Relaxed surfaces of Ga3BN4 (Cm)

Miller indices refer to the conventional cell with roughly a = 11.2 Å, b = 3.1 Å, c = 5.3 Å, beta = 117.0°. A slab's termination, or an adsorbate's site, needn't be the most stable one. Unless it was free, the lattice is the bulk crystal's, which may come from another functional.

A (010) slab with H added as an adsorbate (5 B, 15 Ga, 1 H and 20 N atoms, net moment 1 μB), relaxed in RPBE with the first 24 atoms held:
41
Lattice="5.3519 0 0 0.2319 10.0697 0 0 0 20.1352" pbc="T T F"
N 1.958 0.486 5.458
N 1.841 5.929 5.796
N 0.42 8.039 5.812
Ga 0.461 9.901 5.814
Ga 1.785 2.263 5.937
Ga 0.276 4.872 5.872
N 5.407 3.015 6.087
B 1.649 7.321 6.209
N 4.491 0.764 7.191
N 3.012 3.027 7.246
Ga 2.791 5.024 7.226
Ga 2.922 9.926 7.173
B 4.534 2.449 7.289
N 4.576 5.587 7.264
Ga 4.607 7.478 7.26
N 2.626 7.924 7.354
Ga 0.001 0.003 8.818
N 1.821 0.517 8.818
Ga 1.873 2.418 8.818
N 5.245 2.883 8.818
Ga 5.455 4.851 8.818
N 1.871 5.796 8.818
B 1.851 7.398 8.818
N 0.39 8.06 8.818
B 4.534 2.408 10.317
Ga 4.598 7.494 10.317
N 2.614 7.924 10.272
N 4.486 0.766 10.409
N 3.016 3.022 10.383
Ga 2.809 4.997 10.397
N 4.586 5.606 10.386
Ga 2.893 9.958 10.486
B 1.716 7.288 11.386
N 0.075 2.993 11.529
Ga 1.81 2.232 11.709
Ga 0.304 4.827 11.733
N 1.866 5.92 11.84
N 0.472 8.041 11.816
Ga 0.021 0.044 12.193
N 1.926 0.458 12.168
H 5.462 7.599 12.667

A (010) slab with H added as an adsorbate (5 B, 15 Ga, 1 H and 20 N atoms, net moment 1 μB), relaxed in RPBE with the first 24 atoms held:
41
Lattice="5.3519 0 0 0.2319 10.0697 0 0 0 20.1352" pbc="T T F"
N 1.958 0.486 5.458
N 1.841 5.929 5.796
N 0.42 8.039 5.812
Ga 0.461 9.901 5.814
Ga 1.785 2.263 5.937
Ga 0.276 4.872 5.872
N 5.407 3.015 6.087
B 1.649 7.321 6.209
N 4.491 0.764 7.191
N 3.012 3.027 7.246
Ga 2.791 5.024 7.226
Ga 2.922 9.926 7.173
B 4.534 2.449 7.289
N 4.576 5.587 7.264
Ga 4.607 7.478 7.26
N 2.626 7.924 7.354
Ga 0.001 0.003 8.818
N 1.821 0.517 8.818
Ga 1.873 2.418 8.818
N 5.245 2.883 8.818
Ga 5.455 4.851 8.818
N 1.871 5.796 8.818
B 1.851 7.398 8.818
N 0.39 8.06 8.818
B 4.259 2.258 9.914
N 4.362 0.868 10.215
N 2.707 7.96 10.235
N 2.988 3.05 10.377
Ga 2.895 5.064 10.416
Ga 4.689 7.485 10.411
N 4.732 5.527 10.492
Ga 2.884 9.955 10.478
B 1.816 7.37 11.386
N 0.544 7.993 11.834
N 2.093 6.035 11.851
Ga 1.929 2.333 11.951
Ga 0.457 5.167 12.063
N 2 0.512 12.167
Ga 0.541 9.759 12.56
N 0.728 3.478 12.808
H 5.304 2.928 13.18

A (010) slab with H added as an adsorbate (5 B, 15 Ga, 1 H and 20 N atoms, net moment 1 μB), relaxed in RPBE with the first 24 atoms held:
41
Lattice="5.3519 0 0 0.2319 10.0697 0 0 0 20.1352" pbc="T T F"
N 1.958 0.486 5.458
N 1.841 5.929 5.796
N 0.42 8.039 5.812
Ga 0.461 9.901 5.814
Ga 1.785 2.263 5.937
Ga 0.276 4.872 5.872
N 5.407 3.015 6.087
B 1.649 7.321 6.209
N 4.491 0.764 7.191
N 3.012 3.027 7.246
Ga 2.791 5.024 7.226
Ga 2.922 9.926 7.173
B 4.534 2.449 7.289
N 4.576 5.587 7.264
Ga 4.607 7.478 7.26
N 2.626 7.924 7.354
Ga 0.001 0.003 8.818
N 1.821 0.517 8.818
Ga 1.873 2.418 8.818
N 5.245 2.883 8.818
Ga 5.455 4.851 8.818
N 1.871 5.796 8.818
B 1.851 7.398 8.818
N 0.39 8.06 8.818
B 4.537 2.455 10.307
N 2.63 7.926 10.259
N 4.485 0.766 10.439
N 3.015 3.027 10.365
Ga 2.774 5.032 10.434
N 4.587 5.54 10.39
Ga 4.592 7.428 10.369
Ga 2.922 9.918 10.462
N 0.095 3.072 11.411
B 1.65 7.298 11.396
Ga 1.796 2.285 11.66
N 1.765 5.921 11.772
N 0.425 8.063 11.761
Ga 0.462 9.919 11.818
Ga 5.419 4.996 12.101
N 1.952 0.513 12.176
H 4.682 5.083 13.472

A (010) slab (5 B, 15 Ga and 20 N atoms), relaxed in RPBE with the first 24 atoms held:
40
Lattice="5.3519 0 0 0.2319 10.0697 0 0 0 20.1352" pbc="T T F"
N 1.958 0.486 5.458
N 1.841 5.929 5.796
N 0.42 8.039 5.812
Ga 0.461 9.901 5.814
Ga 1.785 2.263 5.937
Ga 0.276 4.872 5.872
N 5.407 3.015 6.087
B 1.649 7.321 6.209
N 4.491 0.764 7.191
N 3.012 3.027 7.246
Ga 2.791 5.024 7.226
Ga 2.922 9.926 7.173
B 4.534 2.449 7.289
N 4.576 5.587 7.264
Ga 4.607 7.478 7.26
N 2.626 7.924 7.354
Ga 0.001 0.003 8.818
N 1.821 0.517 8.818
Ga 1.873 2.418 8.818
N 5.245 2.883 8.818
Ga 5.455 4.851 8.818
N 1.871 5.796 8.818
B 1.851 7.398 8.818
N 0.39 8.06 8.818
B 4.535 2.449 10.346
N 2.626 7.926 10.281
N 4.492 0.765 10.445
N 3.013 3.026 10.389
Ga 2.791 5.024 10.409
N 4.576 5.588 10.371
Ga 4.606 7.479 10.375
Ga 2.923 9.927 10.463
B 1.648 7.322 11.426
N 5.407 3.016 11.548
Ga 1.786 2.265 11.699
Ga 0.276 4.874 11.763
N 1.842 5.931 11.838
N 0.419 8.039 11.823
Ga 0.462 9.901 11.821
N 1.959 0.488 12.178

A (010) slab (6 B, 18 Ga and 24 N atoms), relaxed in r2SCAN with the first 16 atoms held:
48
Lattice="5.2642 0 0 0.2148 9.9097 0 0 0 21.5524" pbc="T T F"
N 1.789 0.51 10.015
Ga 1.837 2.38 10.015
N 5.163 2.842 10.015
Ga 5.361 4.776 10.015
N 1.832 5.694 10.015
B 1.816 7.283 10.015
N 0.363 7.936 10.015
Ga 0.215 9.907 10.015
N 4.357 0.739 11.537
B 4.341 2.328 11.537
N 2.888 2.981 11.537
Ga 2.74 4.952 11.537
N 4.529 5.465 11.537
Ga 4.577 7.335 11.537
N 2.638 7.797 11.537
Ga 2.836 9.731 11.537
N 1.912 0.478 6.721
Ga 0.422 9.754 7.049
Ga 0.255 4.798 7.11
N 1.802 5.826 7.053
N 0.395 7.923 7.08
Ga 1.759 2.234 7.161
N 5.322 2.973 7.321
B 1.614 7.206 7.447
N 4.413 0.737 8.403
Ga 2.744 4.927 8.443
Ga 2.857 9.775 8.395
B 4.451 2.403 8.502
N 2.947 2.976 8.455
N 4.495 5.501 8.487
Ga 4.504 7.359 8.478
N 2.581 7.81 8.584
N 5.106 2.855 12.968
N 1.756 0.546 13.066
Ga 1.765 2.404 13.075
N 1.888 5.692 13.15
B 1.926 7.358 13.051
N 0.422 7.931 13.097
Ga 0.219 9.882 13.11
Ga 0.117 4.82 13.158
B 4.139 2.251 14.105
N 2.797 7.928 14.231
Ga 4.499 7.189 14.391
Ga 2.994 9.753 14.443
N 4.327 0.871 14.5
N 2.92 2.968 14.473
Ga 2.946 4.799 14.504
N 4.652 5.433 14.831

A (010) slab (6 B, 18 Ga and 24 N atoms), relaxed in r2SCAN with the first 24 atoms held:
48
Lattice="5.2642 0 0 0.2148 9.9097 0 0 0 21.5524" pbc="T T F"
N 1.912 0.478 5.471
N 1.802 5.826 5.803
N 0.395 7.923 5.83
Ga 0.422 9.754 5.799
Ga 1.759 2.234 5.911
Ga 0.255 4.798 5.86
N 5.322 2.973 6.071
B 1.614 7.206 6.197
Ga 2.857 9.775 7.145
N 4.413 0.737 7.153
N 2.947 2.976 7.205
Ga 2.744 4.927 7.193
N 4.495 5.501 7.237
Ga 4.504 7.359 7.228
B 4.451 2.403 7.252
N 2.581 7.81 7.334
N 1.789 0.51 8.765
Ga 1.837 2.38 8.765
N 5.163 2.842 8.765
Ga 5.361 4.776 8.765
N 1.832 5.694 8.765
B 1.816 7.283 8.765
N 0.363 7.936 8.765
Ga 0.215 9.907 8.765
B 4.352 2.356 10.201
N 2.877 2.994 10.232
N 2.635 7.78 10.205
N 4.358 0.738 10.257
Ga 2.758 4.962 10.292
N 4.572 5.459 10.348
Ga 4.595 7.337 10.261
Ga 2.846 9.721 10.267
N 5.123 2.86 11.691
N 1.768 0.549 11.789
Ga 1.78 2.408 11.791
B 1.932 7.353 11.783
N 0.437 7.938 11.829
Ga 0.23 9.891 11.833
Ga 0.151 4.81 11.942
N 1.908 5.699 11.904
B 4.158 2.256 12.816
N 2.823 7.939 12.928
Ga 4.516 7.191 13.118
N 4.342 0.878 13.224
N 2.939 2.977 13.181
Ga 3.01 9.761 13.163
Ga 2.972 4.807 13.252
N 4.672 5.445 13.603

A (010) slab with CO added as an adsorbate (12 B, 1 C, 36 Ga, 48 N and 1 O atoms), relaxed in r2SCAN with the first 48 atoms held:
98
Lattice="-10.5283 0 0 5.0494 -9.9097 0 0 0 21.5524" pbc="T T F"
N -3.566 -9.431 5.471
N 1.698 -9.431 5.471
N -3.677 -4.083 5.803
N 1.588 -4.083 5.803
N -5.084 -1.987 5.83
N 0.18 -1.987 5.83
Ga -10.321 -0.155 5.799
Ga -5.057 -0.155 5.799
Ga -3.72 -7.675 5.911
Ga 1.545 -7.675 5.911
Ga -5.224 -5.112 5.86
Ga 0.04 -5.112 5.86
N -5.421 -6.936 6.071
N -0.157 -6.936 6.071
B -9.129 -2.704 6.197
B -3.865 -2.704 6.197
Ga -7.886 -0.135 7.145
Ga -2.622 -0.135 7.145
N -1.066 -9.172 7.153
N 4.198 -9.172 7.153
N -2.532 -6.933 7.205
N 2.732 -6.933 7.205
Ga -2.735 -4.983 7.193
Ga 2.529 -4.983 7.193
N -6.248 -4.409 7.237
N -0.984 -4.409 7.237
Ga -6.239 -2.551 7.228
Ga -0.975 -2.551 7.228
B -6.292 -7.507 7.252
B -1.028 -7.507 7.252
N -8.162 -2.1 7.334
N -2.898 -2.1 7.334
N -3.69 -9.4 8.765
N 1.574 -9.4 8.765
Ga -3.642 -7.53 8.765
Ga 1.622 -7.53 8.765
N -5.58 -7.067 8.765
N -0.316 -7.067 8.765
Ga -5.382 -5.133 8.765
Ga -0.118 -5.133 8.765
N -3.647 -4.216 8.765
N 1.617 -4.216 8.765
B -8.927 -2.627 8.765
B -3.663 -2.627 8.765
N -5.116 -1.974 8.765
N 0.149 -1.974 8.765
Ga -5.264 -0.003 8.765
Ga 0 -0.003 8.765
B -1.122 -7.552 10.183
B -6.382 -7.54 10.194
N -2.59 -6.923 10.222
N 2.661 -6.906 10.227
Ga -6.18 -2.569 10.25
N -8.121 -2.12 10.21
N -2.837 -2.124 10.249
N -1.102 -9.161 10.261
N 4.146 -9.163 10.262
Ga -2.706 -4.971 10.264
Ga -8.003 -4.938 10.297
N -6.2 -4.445 10.317
N -0.901 -4.441 10.349
Ga -0.87 -2.566 10.263
Ga -7.893 -0.178 10.276
Ga -2.637 -0.158 10.328
N -5.612 -7.02 11.649
N -0.34 -7.013 11.697
B -3.631 -2.616 11.651
N -5.061 -1.985 11.712
N -3.71 -9.353 11.794
Ga -3.691 -7.495 11.786
Ga 1.568 -7.482 11.766
N -3.604 -4.236 11.825
B -8.76 -2.546 11.821
Ga -5.207 -0.013 11.833
Ga -5.48 -9.886 11.856
N 1.615 -9.351 11.893
Ga -5.36 -5.073 11.904
N 1.693 -4.193 11.93
N 0.213 -1.927 11.852
Ga -0.071 -5.061 11.962
B -6.522 -7.593 12.793
B -1.31 -7.629 12.801
N -7.835 -1.97 12.937
N -2.823 -2.05 12.947
Ga -0.98 -2.623 13.116
N -1.132 -9.003 13.192
N -2.533 -6.903 13.162
N 2.737 -6.933 13.188
Ga -2.556 -5.078 13.216
Ga -7.711 -0.144 13.163
N 4.224 -8.932 13.263
Ga -7.737 -5.07 13.265
Ga -6.052 -2.631 13.253
Ga 2.505 -9.539 13.602
N -6.038 -4.455 13.578
N -0.891 -4.37 13.582
C -3.458 -1.392 13.934
O -4.623 -1.618 14.356

A (010) slab with CO added as an adsorbate (12 B, 1 C, 36 Ga, 48 N and 1 O atoms), relaxed in r2SCAN with the first 48 atoms held:
98
Lattice="-10.5283 0 0 5.0494 -9.9097 0 0 0 21.5524" pbc="T T F"
N -3.566 -9.431 5.471
N 1.698 -9.431 5.471
N -3.677 -4.083 5.803
N 1.588 -4.083 5.803
N -5.084 -1.987 5.83
N 0.18 -1.987 5.83
Ga -10.321 -0.155 5.799
Ga -5.057 -0.155 5.799
Ga -3.72 -7.675 5.911
Ga 1.545 -7.675 5.911
Ga -5.224 -5.112 5.86
Ga 0.04 -5.112 5.86
N -5.421 -6.936 6.071
N -0.157 -6.936 6.071
B -9.129 -2.704 6.197
B -3.865 -2.704 6.197
Ga -7.886 -0.135 7.145
Ga -2.622 -0.135 7.145
N -1.066 -9.172 7.153
N 4.198 -9.172 7.153
N -2.532 -6.933 7.205
N 2.732 -6.933 7.205
Ga -2.735 -4.983 7.193
Ga 2.529 -4.983 7.193
N -6.248 -4.409 7.237
N -0.984 -4.409 7.237
Ga -6.239 -2.551 7.228
Ga -0.975 -2.551 7.228
B -6.292 -7.507 7.252
B -1.028 -7.507 7.252
N -8.162 -2.1 7.334
N -2.898 -2.1 7.334
N -3.69 -9.4 8.765
N 1.574 -9.4 8.765
Ga -3.642 -7.53 8.765
Ga 1.622 -7.53 8.765
N -5.58 -7.067 8.765
N -0.316 -7.067 8.765
Ga -5.382 -5.133 8.765
Ga -0.118 -5.133 8.765
N -3.647 -4.216 8.765
N 1.617 -4.216 8.765
B -8.927 -2.627 8.765
B -3.663 -2.627 8.765
N -5.116 -1.974 8.765
N 0.149 -1.974 8.765
Ga -5.264 -0.003 8.765
Ga 0 -0.003 8.765
B -1.125 -7.554 10.171
B -6.38 -7.54 10.196
N -2.585 -6.923 10.221
N 2.659 -6.911 10.232
Ga -6.199 -2.575 10.242
N -8.128 -2.121 10.206
N -2.824 -2.118 10.247
N -1.103 -9.154 10.257
N 4.15 -9.162 10.265
Ga -2.698 -4.97 10.261
Ga 2.518 -4.94 10.303
N -6.208 -4.45 10.312
Ga -0.855 -2.566 10.276
Ga -7.895 -0.183 10.276
Ga -2.631 -0.154 10.318
N -0.892 -4.442 10.355
N -5.602 -7.021 11.65
B -3.632 -2.596 11.611
N -0.328 -7.005 11.72
N -5.07 -1.978 11.658
N -3.7 -9.363 11.801
Ga -3.684 -7.504 11.788
Ga 1.575 -7.473 11.786
N -3.602 -4.227 11.807
Ga -5.216 -0.017 11.818
Ga -5.47 -9.886 11.861
N 1.612 -9.358 11.895
Ga -5.355 -5.067 11.894
N 1.698 -4.188 11.948
B -8.732 -2.567 11.864
N 0.187 -1.925 11.891
Ga -0.075 -5.044 11.986
B -6.518 -7.581 12.797
B -1.3 -7.634 12.809
N -7.773 -1.99 12.945
N -2.946 -2.023 12.969
Ga -1.053 -2.594 13.147
N -1.123 -9.013 13.195
N -2.529 -6.911 13.165
N 2.757 -6.906 13.184
Ga -2.577 -5.086 13.208
Ga -7.698 -0.166 13.166
N 4.23 -8.929 13.27
Ga -7.701 -5.041 13.27
Ga -5.895 -2.598 13.318
Ga 2.532 -9.602 13.525
N -5.997 -4.445 13.576
N -0.932 -4.345 13.588
C -3.848 -1.741 13.937
O -3.526 -0.773 14.742

A (010) slab with CO added as an adsorbate (12 B, 1 C, 36 Ga, 48 N and 1 O atoms), relaxed in r2SCAN with the first 48 atoms held:
98
Lattice="-10.5283 0 0 5.0494 -9.9097 0 0 0 21.5524" pbc="T T F"
N -3.566 -9.431 5.471
N 1.698 -9.431 5.471
N -3.677 -4.083 5.803
N 1.588 -4.083 5.803
N -5.084 -1.987 5.83
N 0.18 -1.987 5.83
Ga -10.321 -0.155 5.799
Ga -5.057 -0.155 5.799
Ga -3.72 -7.675 5.911
Ga 1.545 -7.675 5.911
Ga -5.224 -5.112 5.86
Ga 0.04 -5.112 5.86
N -5.421 -6.936 6.071
N -0.157 -6.936 6.071
B -9.129 -2.704 6.197
B -3.865 -2.704 6.197
Ga -7.886 -0.135 7.145
Ga -2.622 -0.135 7.145
N -1.066 -9.172 7.153
N 4.198 -9.172 7.153
N -2.532 -6.933 7.205
N 2.732 -6.933 7.205
Ga -2.735 -4.983 7.193
Ga 2.529 -4.983 7.193
N -6.248 -4.409 7.237
N -0.984 -4.409 7.237
Ga -6.239 -2.551 7.228
Ga -0.975 -2.551 7.228
B -6.292 -7.507 7.252
B -1.028 -7.507 7.252
N -8.162 -2.1 7.334
N -2.898 -2.1 7.334
N -3.69 -9.4 8.765
N 1.574 -9.4 8.765
Ga -3.642 -7.53 8.765
Ga 1.622 -7.53 8.765
N -5.58 -7.067 8.765
N -0.316 -7.067 8.765
Ga -5.382 -5.133 8.765
Ga -0.118 -5.133 8.765
N -3.647 -4.216 8.765
N 1.617 -4.216 8.765
B -8.927 -2.627 8.765
B -3.663 -2.627 8.765
N -5.116 -1.974 8.765
N 0.149 -1.974 8.765
Ga -5.264 -0.003 8.765
Ga 0 -0.003 8.765
B -6.378 -7.556 10.183
B -1.118 -7.529 10.189
N -2.605 -6.92 10.236
N 2.685 -6.923 10.218
Ga -0.906 -2.563 10.246
N -8.115 -2.136 10.193
N -2.859 -2.12 10.203
N -1.121 -9.165 10.283
N 4.153 -9.169 10.255
Ga -7.971 -4.963 10.272
Ga -2.736 -4.948 10.297
N -0.931 -4.437 10.324
Ga -6.151 -2.568 10.263
Ga -7.903 -0.188 10.301
Ga -2.637 -0.185 10.269
N -6.163 -4.448 10.351
N -0.324 -7.001 11.611
N -5.581 -7.056 11.7
B -8.822 -2.599 11.729
N 1.544 -9.352 11.78
Ga -3.652 -7.528 11.827
Ga 1.588 -7.493 11.773
B -3.557 -2.536 11.794
N 0.21 -1.972 11.79
Ga -10.494 -0.009 11.813
Ga -0.222 -9.898 11.859
N -3.651 -9.397 11.879
Ga -5.324 -5.104 11.948
Ga -0.068 -5.062 11.904
N -3.582 -4.184 11.907
N 1.683 -4.245 11.854
N -5.07 -1.942 11.851
B -6.563 -7.651 12.809
B -1.199 -7.493 12.784
N -7.992 -2.085 12.9
N -2.661 -1.949 12.926
Ga -6.258 -2.723 13.118
Ga -0.961 -2.689 13.105
N 4.141 -9.035 13.213
N -2.464 -6.876 13.152
N 2.743 -6.93 13.159
Ga -7.782 -5.098 13.237
Ga -2.472 -0.125 13.162
N -0.837 -8.778 13.346
Ga -2.505 -5.049 13.255
Ga -8.051 -0.337 13.434
N -6.081 -4.467 13.597
N -0.793 -4.436 13.578
C -1.596 -9.244 14.431
O -1.367 -9.044 15.587

A (010) slab with CO added as an adsorbate (12 B, 1 C, 36 Ga, 48 N and 1 O atoms), relaxed in r2SCAN with the first 48 atoms held:
98
Lattice="-10.5283 0 0 5.0494 -9.9097 0 0 0 21.5524" pbc="T T F"
N -3.566 -9.431 5.471
N 1.698 -9.431 5.471
N -3.677 -4.083 5.803
N 1.588 -4.083 5.803
N -5.084 -1.987 5.83
N 0.18 -1.987 5.83
Ga -10.321 -0.155 5.799
Ga -5.057 -0.155 5.799
Ga -3.72 -7.675 5.911
Ga 1.545 -7.675 5.911
Ga -5.224 -5.112 5.86
Ga 0.04 -5.112 5.86
N -5.421 -6.936 6.071
N -0.157 -6.936 6.071
B -9.129 -2.704 6.197
B -3.865 -2.704 6.197
Ga -7.886 -0.135 7.145
Ga -2.622 -0.135 7.145
N -1.066 -9.172 7.153
N 4.198 -9.172 7.153
N -2.532 -6.933 7.205
N 2.732 -6.933 7.205
Ga -2.735 -4.983 7.193
Ga 2.529 -4.983 7.193
N -6.248 -4.409 7.237
N -0.984 -4.409 7.237
Ga -6.239 -2.551 7.228
Ga -0.975 -2.551 7.228
B -6.292 -7.507 7.252
B -1.028 -7.507 7.252
N -8.162 -2.1 7.334
N -2.898 -2.1 7.334
N -3.69 -9.4 8.765
N 1.574 -9.4 8.765
Ga -3.642 -7.53 8.765
Ga 1.622 -7.53 8.765
N -5.58 -7.067 8.765
N -0.316 -7.067 8.765
Ga -5.382 -5.133 8.765
Ga -0.118 -5.133 8.765
N -3.647 -4.216 8.765
N 1.617 -4.216 8.765
B -8.927 -2.627 8.765
B -3.663 -2.627 8.765
N -5.116 -1.974 8.765
N 0.149 -1.974 8.765
Ga -5.264 -0.003 8.765
Ga 0 -0.003 8.765
B -6.39 -7.557 10.201
B -1.131 -7.552 10.198
N -2.604 -6.914 10.234
N 2.664 -6.913 10.232
N -8.109 -2.131 10.206
N -2.844 -2.13 10.204
N -1.126 -9.17 10.255
N 4.146 -9.171 10.255
Ga -7.984 -4.946 10.289
Ga -2.722 -4.944 10.292
N -6.17 -4.451 10.349
N -0.907 -4.451 10.348
Ga -6.147 -2.573 10.26
Ga -0.885 -2.572 10.26
Ga -7.902 -0.191 10.267
Ga -2.63 -0.189 10.273
N -5.626 -7.05 11.696
N -0.356 -7.047 11.692
N -3.713 -9.362 11.792
N 1.555 -9.363 11.78
Ga -3.702 -7.504 11.791
Ga 1.566 -7.508 11.773
B -8.816 -2.557 11.785
B -3.545 -2.547 11.795
N -5.047 -1.972 11.829
N 0.221 -1.976 11.828
Ga -5.246 -0.018 11.819
Ga 0.005 -0.023 11.84
Ga -5.326 -5.101 11.941
Ga -0.065 -5.094 11.942
N -3.572 -4.21 11.907
N 1.695 -4.216 11.905
B -6.583 -7.674 12.819
B -1.316 -7.651 12.813
N -7.921 -1.972 12.93
N -2.674 -1.958 12.943
Ga -6.232 -2.726 13.112
Ga -0.985 -2.705 13.11
N -1.123 -9.032 13.231
N 4.118 -9.046 13.214
N 2.71 -6.958 13.198
N -2.535 -6.937 13.182
Ga -7.774 -5.118 13.249
Ga -2.506 -5.103 13.248
Ga -7.727 -0.149 13.157
Ga -2.542 -0.114 13.245
N -6.078 -4.473 13.603
N -0.811 -4.454 13.6
C 1.492 -9.115 14.96
O 1.167 -8.623 15.916

A (010) slab (12 B, 36 Ga and 48 N atoms), relaxed in r2SCAN with the first 48 atoms held:
96
Lattice="-10.5283 0 0 5.0494 -9.9097 0 0 0 21.5524" pbc="T T F"
N -3.566 -9.431 5.471
N 1.698 -9.431 5.471
N -3.677 -4.083 5.803
N 1.588 -4.083 5.803
N -5.084 -1.987 5.83
N 0.18 -1.987 5.83
Ga -10.321 -0.155 5.799
Ga -5.057 -0.155 5.799
Ga -3.72 -7.675 5.911
Ga 1.545 -7.675 5.911
Ga -5.224 -5.112 5.86
Ga 0.04 -5.112 5.86
N -5.421 -6.936 6.071
N -0.157 -6.936 6.071
B -9.129 -2.704 6.197
B -3.865 -2.704 6.197
Ga -7.886 -0.135 7.145
Ga -2.622 -0.135 7.145
N -1.066 -9.172 7.153
N 4.198 -9.172 7.153
N -2.532 -6.933 7.205
N 2.732 -6.933 7.205
Ga -2.735 -4.983 7.193
Ga 2.529 -4.983 7.193
N -6.248 -4.409 7.237
N -0.984 -4.409 7.237
Ga -6.239 -2.551 7.228
Ga -0.975 -2.551 7.228
B -6.292 -7.507 7.252
B -1.028 -7.507 7.252
N -8.162 -2.1 7.334
N -2.898 -2.1 7.334
N -3.69 -9.4 8.765
N 1.574 -9.4 8.765
Ga -3.642 -7.53 8.765
Ga 1.622 -7.53 8.765
N -5.58 -7.067 8.765
N -0.316 -7.067 8.765
Ga -5.382 -5.133 8.765
Ga -0.118 -5.133 8.765
N -3.647 -4.216 8.765
N 1.617 -4.216 8.765
B -8.927 -2.627 8.765
B -3.663 -2.627 8.765
N -5.116 -1.974 8.765
N 0.149 -1.974 8.765
Ga -5.264 -0.003 8.765
Ga 0 -0.003 8.765
B -6.391 -7.553 10.2
B -1.127 -7.553 10.2
N -2.602 -6.915 10.232
N 2.663 -6.915 10.232
N -8.108 -2.13 10.205
N -2.844 -2.13 10.206
N -1.121 -9.172 10.257
N 4.144 -9.172 10.257
Ga -7.984 -4.948 10.291
Ga -2.72 -4.948 10.291
N -6.171 -4.451 10.349
N -0.907 -4.451 10.349
Ga -6.148 -2.573 10.261
Ga -0.883 -2.573 10.261
Ga -7.897 -0.189 10.267
Ga -2.633 -0.189 10.267
N -5.619 -7.05 11.691
N -0.355 -7.05 11.691
N -3.711 -9.36 11.79
N 1.553 -9.361 11.789
Ga -3.698 -7.502 11.791
Ga 1.567 -7.502 11.79
B -8.811 -2.556 11.782
B -3.547 -2.556 11.782
N -5.041 -1.972 11.828
N 0.223 -1.972 11.828
Ga -10.513 -0.019 11.833
Ga -5.249 -0.019 11.832
Ga -5.327 -5.1 11.942
Ga -0.063 -5.099 11.942
N -3.57 -4.21 11.904
N 1.694 -4.21 11.904
B -6.585 -7.654 12.817
B -1.32 -7.654 12.816
N -7.919 -1.971 12.927
N -2.654 -1.971 12.927
Ga -6.226 -2.719 13.117
Ga -0.962 -2.719 13.118
N -1.136 -9.032 13.223
N 4.127 -9.032 13.224
N -2.539 -6.933 13.181
N 2.725 -6.933 13.181
Ga -7.732 -0.149 13.163
Ga -2.469 -0.149 13.163
Ga -7.77 -5.103 13.251
Ga -2.506 -5.104 13.251
N -6.071 -4.465 13.603
N -0.807 -4.466 13.603

A (010) slab (12 B, 36 Ga and 48 N atoms), relaxed in HSE06+D4 with the first 48 atoms held:
96
Lattice="-10.5283 0 0 5.0494 -9.9097 0 0 0 21.5524" pbc="T T F"
N -3.566 -9.431 5.471
N 1.698 -9.431 5.471
N -3.677 -4.083 5.803
N 1.588 -4.083 5.803
N -5.084 -1.987 5.83
N 0.18 -1.987 5.83
Ga -10.321 -0.155 5.799
Ga -5.057 -0.155 5.799
Ga -3.72 -7.675 5.911
Ga 1.545 -7.675 5.911
Ga -5.224 -5.112 5.86
Ga 0.04 -5.112 5.86
N -5.421 -6.936 6.071
N -0.157 -6.936 6.071
B -9.129 -2.704 6.197
B -3.865 -2.704 6.197
Ga -7.886 -0.135 7.145
Ga -2.622 -0.135 7.145
N -1.066 -9.172 7.153
N 4.198 -9.172 7.153
N -2.532 -6.933 7.205
N 2.732 -6.933 7.205
Ga -2.735 -4.983 7.193
Ga 2.529 -4.983 7.193
N -6.248 -4.409 7.237
N -0.984 -4.409 7.237
Ga -6.239 -2.551 7.228
Ga -0.975 -2.551 7.228
B -6.292 -7.507 7.252
B -1.028 -7.507 7.252
N -8.162 -2.1 7.334
N -2.898 -2.1 7.334
N -3.69 -9.4 8.765
N 1.574 -9.4 8.765
Ga -3.642 -7.53 8.765
Ga 1.622 -7.53 8.765
N -5.58 -7.067 8.765
N -0.316 -7.067 8.765
Ga -5.382 -5.133 8.765
Ga -0.118 -5.133 8.765
N -3.647 -4.216 8.765
N 1.617 -4.216 8.765
B -8.927 -2.627 8.765
B -3.663 -2.627 8.765
N -5.116 -1.974 8.765
N 0.149 -1.974 8.765
Ga -5.264 -0.003 8.765
Ga 0 -0.003 8.765
N -1.126 -9.172 10.237
N 4.138 -9.172 10.237
B -6.381 -7.545 10.177
B -1.117 -7.545 10.177
N -2.595 -6.91 10.209
N 2.669 -6.91 10.209
Ga -6.15 -2.575 10.239
Ga -0.886 -2.575 10.239
N -8.111 -2.135 10.182
N -2.847 -2.135 10.182
Ga -7.892 -0.194 10.245
Ga -2.628 -0.194 10.245
Ga -7.979 -4.95 10.267
Ga -2.715 -4.95 10.267
N -6.176 -4.447 10.329
N -0.912 -4.447 10.329
N -5.615 -7.052 11.641
N -0.35 -7.052 11.641
Ga -3.695 -7.506 11.746
Ga 1.57 -7.506 11.746
B -8.799 -2.55 11.72
B -3.535 -2.55 11.72
N -3.713 -9.358 11.753
N 1.552 -9.358 11.753
N -5.032 -1.968 11.785
N 0.233 -1.968 11.785
Ga -10.508 -0.017 11.791
Ga -5.244 -0.017 11.791
Ga -5.317 -5.102 11.899
Ga -0.053 -5.102 11.899
N -3.568 -4.209 11.863
N 1.696 -4.209 11.863
B -6.581 -7.654 12.758
B -1.317 -7.654 12.758
N -7.901 -1.963 12.863
N -2.637 -1.963 12.863
N -2.532 -6.932 13.126
N 2.732 -6.932 13.126
Ga -6.218 -2.721 13.055
Ga -0.954 -2.721 13.055
Ga -7.723 -0.145 13.105
Ga -2.459 -0.145 13.105
N -1.135 -9.028 13.174
N 4.129 -9.028 13.174
Ga -7.762 -5.105 13.188
Ga -2.498 -5.105 13.188
N -6.072 -4.462 13.544
N -0.808 -4.462 13.544
